Relaxed structures from a DFT study of SiClCH3 adsorbed on Si-terminated ZrSi2(021) (axes c < a < b)

They can include metastable forms and reference structures, such as a clean host or a free molecule. Learned potentials proposed many of the starting structures, and made any amorphous part.

A slab (CClH3Si37Zr18), relaxed in rev-vdW-DF2 with the first 30 atoms held:
60
Lattice="9.9472 0 0 -3.7619 9.2084 0 0 0 25" pbc="T T F"
Si 2.498 0.55 6
Si 4.559 3.619 6
Si 6.621 6.689 6
Si 7.399 1.712 6.352
Si -0.487 4.781 6.352
Si 1.575 7.851 6.352
Zr 9.669 0.187 7.045
Zr 1.783 3.256 7.045
Zr 3.845 6.326 7.045
Zr 4.782 1.242 7.301
Zr 6.844 4.311 7.301
Zr -1.041 7.381 7.301
Si -0.833 2.787 7.994
Si 1.229 5.856 7.994
Si 3.291 8.926 7.994
Si 2.007 0.879 8.345
Si 4.068 3.949 8.345
Si 6.13 7.018 8.345
Si 5.917 2.707 9.291
Si -1.969 5.777 9.291
Si 0.093 8.846 9.291
Si 8.756 0.8 9.642
Si 0.871 3.869 9.642
Si 2.932 6.939 9.642
Zr 3.141 2.345 10.335
Zr 5.202 5.414 10.335
Zr -2.683 8.484 10.335
Zr 6.14 0.33 10.591
Zr 8.202 3.4 10.591
Zr 0.316 6.469 10.591
Si 0.516 1.886 11.274
Si 2.583 4.944 11.298
Si 4.635 8.037 11.263
Si -2.481 6.145 11.644
Si 5.378 3.042 11.676
Si -0.425 9.201 11.67
Si 7.196 1.844 12.648
Si -0.664 4.912 12.584
Si 1.403 7.957 12.573
Si 2.263 2.898 13.031
Si 4.346 6.036 12.979
Si -3.605 9.072 12.951
Zr 6.632 4.493 13.59
Zr -1.284 7.543 13.64
Zr 4.526 1.342 13.692
Zr -0.386 2.502 13.83
Zr 1.646 5.565 13.855
Zr 3.717 8.629 13.876
Si 1.728 0.927 14.511
Si 3.892 4.183 14.465
Si 5.943 7.164 14.519
Si -0.87 5.031 14.926
Si 1.202 8.059 14.906
Si 7.126 1.992 15.032
Si 5.427 3.35 16.043
Cl 4.119 1.674 16.583
H 6.406 5.043 17.55
C 5.787 4.147 17.705
H 4.843 4.439 18.187
H 6.323 3.443 18.358

A slab (CClH3Si37Zr18), relaxed in rev-vdW-DF2 with the first 30 atoms held:
60
Lattice="9.9472 0 0 -3.7619 9.2084 0 0 0 25" pbc="T T F"
Si 2.498 0.55 6
Si 4.559 3.619 6
Si 6.621 6.689 6
Si 7.399 1.712 6.352
Si -0.487 4.781 6.352
Si 1.575 7.851 6.352
Zr 9.669 0.187 7.045
Zr 1.783 3.256 7.045
Zr 3.845 6.326 7.045
Zr 4.782 1.242 7.301
Zr 6.844 4.311 7.301
Zr -1.041 7.381 7.301
Si -0.833 2.787 7.994
Si 1.229 5.856 7.994
Si 3.291 8.926 7.994
Si 2.007 0.879 8.345
Si 4.068 3.949 8.345
Si 6.13 7.018 8.345
Si 5.917 2.707 9.291
Si -1.969 5.777 9.291
Si 0.093 8.846 9.291
Si 8.756 0.8 9.642
Si 0.871 3.869 9.642
Si 2.932 6.939 9.642
Zr 3.141 2.345 10.335
Zr 5.202 5.414 10.335
Zr -2.683 8.484 10.335
Zr 6.14 0.33 10.591
Zr 8.202 3.4 10.591
Zr 0.316 6.469 10.591
Si 0.512 1.885 11.279
Si 2.572 4.952 11.279
Si 4.633 8.024 11.295
Si 5.414 3.049 11.652
Si -2.486 6.124 11.667
Si -0.413 9.182 11.652
Si 7.235 1.831 12.587
Si -0.654 4.893 12.568
Si 1.403 7.957 12.587
Si 2.254 2.941 12.926
Si 4.324 6.047 13.017
Si -3.601 9.058 13.017
Zr 4.585 1.374 13.615
Zr 6.612 4.467 13.656
Zr -1.273 7.537 13.656
Zr -0.393 2.511 13.826
Zr 1.651 5.553 13.825
Zr 3.717 8.639 13.886
Si 1.904 1.048 14.494
Si 3.874 3.981 14.493
Si 5.935 7.15 14.567
Si 7.042 1.979 14.927
Si -0.857 5.03 14.896
Si 1.192 8.08 14.927
Si 2.838 2.549 16.139
H 0.925 3.834 17.1
Cl 4.349 1.536 17.247
C 1.77 3.268 17.512
H 1.389 2.447 18.139
H 2.385 3.935 18.135

A slab (CClH3Si37Zr18), relaxed in rev-vdW-DF2 with the first 30 atoms held:
60
Lattice="9.9472 0 0 -3.7619 9.2084 0 0 0 25" pbc="T T F"
Si 2.498 0.55 6
Si 4.559 3.619 6
Si 6.621 6.689 6
Si 7.399 1.712 6.352
Si -0.487 4.781 6.352
Si 1.575 7.851 6.352
Zr 9.669 0.187 7.045
Zr 1.783 3.256 7.045
Zr 3.845 6.326 7.045
Zr 4.782 1.242 7.301
Zr 6.844 4.311 7.301
Zr -1.041 7.381 7.301
Si -0.833 2.787 7.994
Si 1.229 5.856 7.994
Si 3.291 8.926 7.994
Si 2.007 0.879 8.345
Si 4.068 3.949 8.345
Si 6.13 7.018 8.345
Si 5.917 2.707 9.291
Si -1.969 5.777 9.291
Si 0.093 8.846 9.291
Si 8.756 0.8 9.642
Si 0.871 3.869 9.642
Si 2.932 6.939 9.642
Zr 3.141 2.345 10.335
Zr 5.202 5.414 10.335
Zr -2.683 8.484 10.335
Zr 6.14 0.33 10.591
Zr 8.202 3.4 10.591
Zr 0.316 6.469 10.591
Si 0.511 1.885 11.285
Si 2.572 4.952 11.285
Si 4.634 8.023 11.299
Si 5.424 3.052 11.645
Si -0.412 9.172 11.645
Si -2.487 6.125 11.666
Si 7.245 1.828 12.587
Si -0.655 4.894 12.566
Si 1.409 7.949 12.587
Si 2.258 2.938 12.928
Si 4.322 6.038 13.027
Si -3.594 9.062 13.027
Zr 4.597 1.367 13.574
Zr 6.615 4.467 13.653
Zr -1.272 7.534 13.653
Zr -0.39 2.513 13.84
Zr 1.649 5.549 13.84
Zr 3.722 8.636 13.886
Si 1.933 1.055 14.505
Si 3.877 3.95 14.507
Si 5.936 7.149 14.569
Si 7.032 1.982 14.924
Si -0.862 5.033 14.891
Si 1.187 8.088 14.924
Si 2.824 2.556 16.177
H 4.776 1.254 17.045
Cl 1.362 3.534 17.361
C 3.938 1.806 17.495
H 3.353 1.116 18.123
H 4.339 2.604 18.138

A slab (CClH3Si37Zr18), relaxed in rev-vdW-DF2 with the first 30 atoms held:
60
Lattice="9.9472 0 0 -3.7619 9.2084 0 0 0 25" pbc="T T F"
Si 2.498 0.55 6
Si 4.559 3.619 6
Si 6.621 6.689 6
Si 7.399 1.712 6.352
Si -0.487 4.781 6.352
Si 1.575 7.851 6.352
Zr 9.669 0.187 7.045
Zr 1.783 3.256 7.045
Zr 3.845 6.326 7.045
Zr 4.782 1.242 7.301
Zr 6.844 4.311 7.301
Zr -1.041 7.381 7.301
Si -0.833 2.787 7.994
Si 1.229 5.856 7.994
Si 3.291 8.926 7.994
Si 2.007 0.879 8.345
Si 4.068 3.949 8.345
Si 6.13 7.018 8.345
Si 5.917 2.707 9.291
Si -1.969 5.777 9.291
Si 0.093 8.846 9.291
Si 8.756 0.8 9.642
Si 0.871 3.869 9.642
Si 2.932 6.939 9.642
Zr 3.141 2.345 10.335
Zr 5.202 5.414 10.335
Zr -2.683 8.484 10.335
Zr 6.14 0.33 10.591
Zr 8.202 3.4 10.591
Zr 0.316 6.469 10.591
Si 0.516 1.883 11.254
Si 2.575 4.95 11.269
Si 4.629 8.021 11.299
Si 5.406 3.038 11.665
Si -2.482 6.132 11.651
Si -0.419 9.187 11.653
Si -0.663 4.911 12.587
Si 1.417 7.966 12.594
Si 7.243 1.81 12.659
Si 2.27 2.95 13.002
Si 4.28 5.99 12.995
Si -3.582 9.11 12.974
Zr 4.516 1.37 13.639
Zr 6.618 4.489 13.606
Zr -1.262 7.539 13.64
Zr -0.362 2.511 13.826
Zr 1.657 5.561 13.853
Zr 3.745 8.61 13.935
Si 6.019 7.082 14.338
Si 1.826 0.997 14.484
Si 3.863 4.079 14.549
Si -0.853 5.02 14.932
Si 1.189 8.085 14.933
Si 6.767 2.133 15.014
Si 8.712 1.623 16.223
Cl 4.519 8.725 16.659
H -1.186 3.455 17.877
C 8.807 2.359 17.954
H -0.176 2.084 18.409
H 7.99 1.999 18.595

A slab (CClH3Si37Zr18), relaxed in rev-vdW-DF2 with the first 30 atoms held:
60
Lattice="9.9472 0 0 -3.7619 9.2084 0 0 0 25" pbc="T T F"
Si 2.498 0.55 6
Si 4.559 3.619 6
Si 6.621 6.689 6
Si 7.399 1.712 6.352
Si -0.487 4.781 6.352
Si 1.575 7.851 6.352
Zr 9.669 0.187 7.045
Zr 1.783 3.256 7.045
Zr 3.845 6.326 7.045
Zr 4.782 1.242 7.301
Zr 6.844 4.311 7.301
Zr -1.041 7.381 7.301
Si -0.833 2.787 7.994
Si 1.229 5.856 7.994
Si 3.291 8.926 7.994
Si 2.007 0.879 8.345
Si 4.068 3.949 8.345
Si 6.13 7.018 8.345
Si 5.917 2.707 9.291
Si -1.969 5.777 9.291
Si 0.093 8.846 9.291
Si 8.756 0.8 9.642
Si 0.871 3.869 9.642
Si 2.932 6.939 9.642
Zr 3.141 2.345 10.335
Zr 5.202 5.414 10.335
Zr -2.683 8.484 10.335
Zr 6.14 0.33 10.591
Zr 8.202 3.4 10.591
Zr 0.316 6.469 10.591
Si 0.513 1.886 11.274
Si 2.572 4.952 11.279
Si 4.636 8.023 11.261
Si 5.396 3.057 11.661
Si -2.469 6.115 11.658
Si -0.429 9.196 11.66
Si 7.224 1.841 12.591
Si -0.649 4.893 12.598
Si 1.384 7.965 12.593
Si 2.256 2.936 12.977
Si 4.332 6.012 13.033
Si -3.565 9.062 13.032
Zr 4.559 1.393 13.639
Zr 6.633 4.44 13.644
Zr -1.241 7.529 13.65
Zr 3.7 8.648 13.834
Zr -0.386 2.484 13.861
Zr 1.681 5.557 13.873
Si 1.841 1.031 14.517
Si 3.87 4.038 14.51
Si 6.039 7.083 14.505
Si 7.021 1.953 14.934
Si -0.857 5.029 14.933
Si 1.207 8.112 14.935
Si 4.737 7.998 16.301
H 0.116 0.579 17.036
Cl 3.915 6.425 17.435
C 5.715 9.01 17.548
H 6.392 8.365 18.127
H 8.776 0.286 18.245
